Relaxed structures: P63/mmc Mg(0001) on Pm-3n V3Ge(111)

13 cells of Mg(0001) on 3 of V3Ge(111), with [7-5-20] along [1-21]; the film is strained by +2.3% and +2.3% in the plane and −1.0% along its normal. The learned potential PET-MAD placed the film on the substrate, for up to three pairs of terminations. DFT then relaxed up to 6 Å on each side of the interface, with the rest of the substrate held and the rest of the film rigid, and the same atoms of each slab alone.

The interface (Ge27Mg65V81), relaxed in r2SCAN+rVV10:
173
Lattice="0 11.5856 0 -10.0334 -5.7928 0 0 0 38.4" pbc="T T F"
Ge -6.699 -0.003 7.425
Ge -0.01 -0.003 7.425
Ge -3.354 5.79 7.425
V -8.324 -3.796 8.1
V -5.816 -2.486 8.1
V -9.287 0.483 8.102
V -2.598 0.483 8.102
V -4.979 1.997 8.1
V -9.16 3.307 8.1
V -2.471 3.307 8.1
V -5.943 6.276 8.102
V -1.635 7.79 8.1
Ge -3.348 -1.932 8.769
Ge -6.693 3.861 8.769
Ge -0.004 3.861 8.769
V -7.452 -1.518 9.338
V -5 0.102 9.336
V -7.627 1.415 9.337
V -0.938 1.415 9.337
V -4.107 4.275 9.338
V -8.344 5.895 9.336
V -1.655 5.895 9.336
V -4.282 7.208 9.337
V -0.763 10.068 9.338
Ge -6.693 -3.862 10.134
Ge -3.349 1.931 10.134
Ge -0.004 7.724 10.134
V -9.196 -3.41 10.729
V -5.048 -1.919 10.732
V -9.175 -0.463 10.73
V -2.486 -0.463 10.73
V -5.852 2.383 10.729
V -8.393 3.874 10.732
V -1.704 3.874 10.732
V -5.831 5.33 10.73
V -2.507 8.175 10.729
Ge -6.692 0 11.398
Ge -0.003 0 11.398
Ge -3.347 5.792 11.398
V -7.532 -2.396 12.099
V -4.194 0.468 12.1
V -8.344 1.928 12.097
V -1.655 1.928 12.097
V -4.187 3.397 12.099
V -7.539 6.261 12.1
V -0.85 6.261 12.1
V -5 7.72 12.097
V -0.843 9.19 12.099
Ge -3.345 -1.931 12.755
Ge -6.689 3.862 12.755
Ge 0 3.862 12.755
V -9.197 -4.345 13.437
V -5.853 -1.448 13.437
V -8.361 0 13.437
V -1.672 0 13.437
V -5.853 1.448 13.437
V -9.197 4.345 13.437
V -2.508 4.345 13.437
V -5.017 5.793 13.437
V -2.508 7.241 13.437
Ge -6.698 -3.856 14.137
Ge -10.024 1.937 14.136
Ge -3.345 1.921 14.138
V -8.34 -1.917 14.792
V -4.202 -0.471 14.796
V -7.523 2.39 14.799
V -0.848 2.387 14.799
V -4.978 3.867 14.786
V -7.543 5.336 14.794
V -0.858 5.345 14.786
V -4.194 8.17 14.79
V -1.641 9.658 14.793
Ge -10.031 -5.791 15.472
Ge -6.688 -0.001 15.47
Ge -3.342 5.789 15.492
V -8.402 -3.871 16.163
V -5.869 -2.374 16.162
V -2.474 0.445 16.163
V -9.15 0.479 16.162
V -5.044 1.896 16.162
V -9.181 3.425 16.162
V -2.532 3.392 16.17
V -5.822 6.292 16.167
V -1.671 7.694 16.166
Ge -6.661 3.875 16.71
Ge -0.018 3.886 16.707
Ge -3.351 9.629 16.71
V -7.389 1.503 17.549
V -7.633 -1.363 17.556
V -5.037 -0.138 17.56
V -0.74 1.505 17.568
V -4.221 4.361 17.598
V -8.362 5.69 17.585
V -1.665 5.753 17.598
V -4.139 7.267 17.585
V -0.927 10.188 17.572
Ge -6.759 -3.809 18.114
Ge -3.349 1.842 18.115
Ge -9.953 1.974 18.112
V -1.598 3.632 18.706
V -6.089 5.371 18.707
V -2.346 8.388 18.713
V -9.189 -3.062 18.8
V -4.865 -2.18 18.77
V -2.769 -0.632 18.8
V -9.476 -0.48 18.76
V -5.714 2.67 18.766
V -8.103 3.714 18.802
Mg -3.342 5.798 20.048
Mg -7.452 -1.602 20.537
Mg -4.907 0.15 20.538
Mg -1.243 1.212 20.513
Mg -7.701 1.478 20.539
Mg -8.372 6.279 20.513
Mg -0.422 9.918 20.516
Mg -3.645 2.949 20.824
Mg -0.718 6.96 20.825
Mg -5.66 7.486 20.832
Mg -0.468 4.013 21.161
Mg -6.338 4.204 21.165
Mg -3.229 9.181 21.175
Mg -5.931 -1.749 23.19
Mg -8.594 0.245 23.189
Mg -5.535 1.546 23.188
Mg -8.941 -2.873 23.319
Mg -3.063 -0.496 23.33
Mg 0 0.009 23.279
Mg -8.048 3.403 23.338
Mg -2.135 2.367 23.391
Mg -6.924 6.471 23.401
Mg -0.968 8.557 23.399
Mg -4.533 4.476 23.465
Mg -1.609 5.433 23.454
Mg -3.906 7.483 23.466
Mg -8.753 -4.439 25.925
Mg -7.981 -1.32 25.925
Mg -4.894 -0.429 25.925
Mg -1.807 0.463 25.925
Mg -7.209 1.799 25.925
Mg -4.122 2.691 25.925
Mg -1.035 3.582 25.925
Mg -9.525 4.027 25.925
Mg -6.438 4.918 25.925
Mg -3.35 5.81 25.925
Mg -0.263 6.701 25.925
Mg -5.666 8.038 25.925
Mg -2.579 8.929 25.925
Mg -9.264 -2.66 28.513
Mg -6.176 -1.769 28.513
Mg -3.089 -0.878 28.513
Mg -0.002 0.013 28.513
Mg -8.492 0.459 28.513
Mg -5.405 1.35 28.513
Mg -2.317 2.241 28.513
Mg -7.72 3.578 28.513
Mg -4.633 4.469 28.513
Mg -1.545 5.361 28.513
Mg -6.948 6.697 28.513
Mg -3.861 7.588 28.513
Mg -0.774 8.48 28.513
Mg -8.752 -4.441 31.102
Mg -7.981 -1.322 31.102
Mg -4.894 -0.43 31.102
Mg -1.806 0.461 31.102
Mg -7.209 1.797 31.102
Mg -4.122 2.689 31.102
Mg -1.034 3.58 31.102
Mg -9.524 4.026 31.102
Mg -6.437 4.917 31.102
Mg -3.35 5.808 31.102
Mg -0.263 6.699 31.102
Mg -5.665 8.036 31.102
Mg -2.578 8.927 31.102

The strained slab of P63/mmc Mg(0001) alone (Mg65), relaxed in r2SCAN+rVV10:
65
Lattice="0 11.5856 0 -10.0334 -5.7928 0 0 0 24" pbc="T T F"
Mg -8.747 -4.449 6.839
Mg -7.974 -1.33 6.839
Mg -4.885 -0.438 6.838
Mg -1.8 0.45 6.838
Mg -7.2 1.789 6.838
Mg -4.114 2.681 6.84
Mg -1.027 3.572 6.839
Mg -9.519 4.016 6.838
Mg -6.431 4.909 6.84
Mg -3.344 5.801 6.842
Mg -0.255 6.691 6.839
Mg -5.659 8.029 6.84
Mg -2.574 8.916 6.837
Mg -10.028 -5.785 9.424
Mg -9.257 -2.667 9.424
Mg -6.171 -1.773 9.422
Mg -3.082 -0.885 9.423
Mg -8.488 0.453 9.423
Mg -5.399 1.345 9.423
Mg -2.312 2.233 9.424
Mg -7.717 3.571 9.423
Mg -4.627 4.462 9.424
Mg -1.541 5.352 9.423
Mg -6.941 6.691 9.423
Mg -3.857 7.581 9.423
Mg -0.772 8.472 9.422
Mg -8.744 -4.451 11.986
Mg -7.972 -1.332 11.986
Mg -4.885 -0.44 11.986
Mg -1.797 0.451 11.986
Mg -7.2 1.788 11.986
Mg -4.113 2.679 11.986
Mg -1.026 3.57 11.986
Mg -9.515 4.016 11.986
Mg -6.428 4.907 11.986
Mg -3.341 5.798 11.986
Mg -0.254 6.689 11.986
Mg -5.656 8.026 11.986
Mg -2.569 8.917 11.986
Mg -9.254 -2.672 14.574
Mg -6.167 -1.781 14.574
Mg -3.08 -0.89 14.574
Mg -8.482 0.447 14.574
Mg -5.395 1.338 14.574
Mg -2.308 2.229 14.574
Mg -7.71 3.566 14.574
Mg -4.623 4.457 14.574
Mg -1.536 5.349 14.574
Mg -10.026 5.794 14.574
Mg -6.939 6.686 14.574
Mg -3.852 7.577 14.574
Mg -0.764 8.468 14.574
Mg -8.743 -4.453 17.163
Mg -7.971 -1.333 17.163
Mg -4.884 -0.442 17.163
Mg -1.797 0.449 17.163
Mg -7.199 1.786 17.163
Mg -4.112 2.677 17.163
Mg -1.025 3.568 17.163
Mg -9.515 4.014 17.163
Mg -6.428 4.905 17.163
Mg -3.341 5.796 17.163
Mg -0.253 6.687 17.163
Mg -5.656 8.024 17.163
Mg -2.569 8.915 17.163

The interface (Ge27Mg65V81), relaxed in r2SCAN+rVV10:
173
Lattice="0 11.5856 0 -10.0334 -5.7928 0 0 0 38.4" pbc="T T F"
V -8.234 -3.776 7.566
V -5.843 -2.589 7.565
V -9.36 0.544 7.565
V -2.671 0.544 7.565
V -4.889 2.017 7.566
V -9.187 3.204 7.565
V -2.498 3.204 7.565
V -6.016 6.337 7.565
V -1.545 7.81 7.566
Ge -3.35 -1.934 8.067
Ge -6.695 3.858 8.067
Ge -0.006 3.858 8.067
V -7.45 -1.522 8.72
V -5 0.103 8.72
V -7.629 1.416 8.722
V -0.94 1.416 8.722
V -4.105 4.271 8.72
V -8.345 5.896 8.72
V -1.656 5.896 8.72
V -4.285 7.209 8.722
V -0.761 10.063 8.72
Ge -6.693 -3.865 9.62
Ge -3.348 1.928 9.62
Ge -0.004 7.721 9.62
V -9.228 -3.417 10.078
V -5.039 -1.887 10.078
V -9.152 -0.491 10.077
V -2.463 -0.491 10.077
V -5.884 2.376 10.078
V -8.383 3.905 10.078
V -1.694 3.905 10.078
V -5.808 5.302 10.077
V -2.539 8.169 10.078
Ge -6.692 -0.001 10.796
Ge -0.003 -0.001 10.796
Ge -3.348 5.792 10.796
V -7.544 -2.383 11.504
V -4.199 0.45 11.506
V -8.327 1.931 11.502
V -1.638 1.931 11.502
V -4.199 3.409 11.504
V -7.544 6.243 11.506
V -0.855 6.243 11.506
V -4.982 7.724 11.502
V -0.855 9.202 11.504
Ge -3.346 -1.932 12.131
Ge -6.69 3.861 12.131
Ge -0.001 3.861 12.131
V -9.197 -4.345 12.821
V -5.853 -1.448 12.821
V -8.361 0 12.821
V -1.672 0 12.821
V -5.853 1.448 12.821
V -9.197 4.345 12.821
V -2.508 4.345 12.821
V -5.017 5.793 12.821
V -2.508 7.241 12.821
Ge -3.344 1.931 13.516
Ge -6.688 7.722 13.516
Ge 0.001 7.722 13.504
V -8.328 -1.928 14.19
V -4.187 -0.461 14.193
V -7.528 2.379 14.186
V -0.85 2.397 14.196
V -4.993 3.855 14.196
V -7.546 5.331 14.191
V -0.866 5.332 14.181
V -4.188 8.178 14.194
V -1.637 9.663 14.18
Ge -6.668 -0.008 14.874
Ge -0.002 0.019 14.871
Ge -3.36 5.779 14.873
V -9.158 0.459 15.513
V -9.193 3.422 15.512
V -1.708 7.704 15.515
V -8.389 -3.857 15.552
V -5.832 -2.389 15.553
V -2.487 0.477 15.562
V -5.028 1.916 15.568
V -2.513 3.401 15.564
V -5.839 6.243 15.556
Ge -6.702 3.842 16.136
Ge -0.007 3.886 16.13
Ge -3.317 9.654 16.133
V -7.619 -1.453 16.905
V -4.931 -0.091 16.924
V -7.47 1.496 16.913
V -0.796 1.563 16.916
V -4.298 4.32 16.928
V -8.311 5.711 16.904
V -1.655 5.72 16.915
V -4.141 7.328 16.903
V -0.903 10.167 16.915
Ge -10.029 1.934 17.409
Ge -6.687 -3.861 17.534
Ge -3.337 1.931 17.588
V -9.135 -3.163 18.189
V -4.852 -2.103 18.195
V -2.557 -0.59 18.242
V -9.374 -0.426 18.184
V -5.91 2.514 18.243
V -8.308 3.679 18.192
V -1.537 3.864 18.245
V -6.069 5.261 18.191
V -2.37 8.341 18.184
Ge -9.962 -5.709 18.74
Ge -6.654 -0.092 18.737
Ge -3.432 5.827 18.739
Mg -4.374 0.404 20.172
Mg -1.487 1.805 20.189
Mg -4.137 3.604 20.169
Mg -10.02 1.928 20.253
Mg -8.26 -4.667 20.535
Mg -5.176 6.759 20.546
Mg -6.571 -2.068 20.559
Mg -9.504 -1.725 20.698
Mg -7.111 4.209 20.701
Mg -3.415 9.117 20.704
Mg -7.217 1.328 20.788
Mg -1.911 5.598 20.776
Mg -0.855 10.459 20.79
Mg -3.319 1.938 22.982
Mg -5.677 -0.307 23.122
Mg -8.907 0.464 23.102
Mg -0.212 1.011 23.113
Mg -9.307 3.622 23.098
Mg -4.086 5.089 23.114
Mg -1.803 7.478 23.1
Mg -8.003 -2.584 23.216
Mg -7.117 5.944 23.212
Mg -4.905 8.229 23.222
Mg -2.58 -1.071 23.257
Mg -6.291 2.799 23.259
Mg -1.097 4.072 23.261
Mg -8.477 -4.307 25.732
Mg -6.162 -2.079 25.732
Mg -9.249 -1.188 25.732
Mg -3.846 0.149 25.732
Mg -6.933 1.04 25.732
Mg -10.021 1.931 25.732
Mg -1.531 2.377 25.732
Mg -4.618 3.268 25.732
Mg -7.705 4.159 25.732
Mg -2.303 5.496 25.732
Mg -5.39 6.387 25.732
Mg -3.074 8.615 25.732
Mg -0.759 10.843 25.732
Mg -7.957 -2.527 28.32
Mg -2.555 -1.19 28.32
Mg -5.642 -0.299 28.32
Mg -8.729 0.593 28.32
Mg -0.239 1.038 28.32
Mg -3.326 1.929 28.32
Mg -6.414 2.821 28.32
Mg -9.501 3.712 28.32
Mg -1.011 4.157 28.32
Mg -4.098 5.048 28.32
Mg -7.185 5.94 28.32
Mg -1.783 7.277 28.32
Mg -4.87 8.168 28.32
Mg -8.475 -4.307 30.909
Mg -6.16 -2.079 30.909
Mg -9.247 -1.188 30.909
Mg -3.844 0.149 30.909
Mg -6.931 1.04 30.909
Mg -10.019 1.931 30.909
Mg -1.529 2.377 30.909
Mg -4.616 3.268 30.909
Mg -7.703 4.16 30.909
Mg -2.301 5.496 30.909
Mg -5.388 6.388 30.909
Mg -3.072 8.616 30.909
Mg -0.757 10.844 30.909
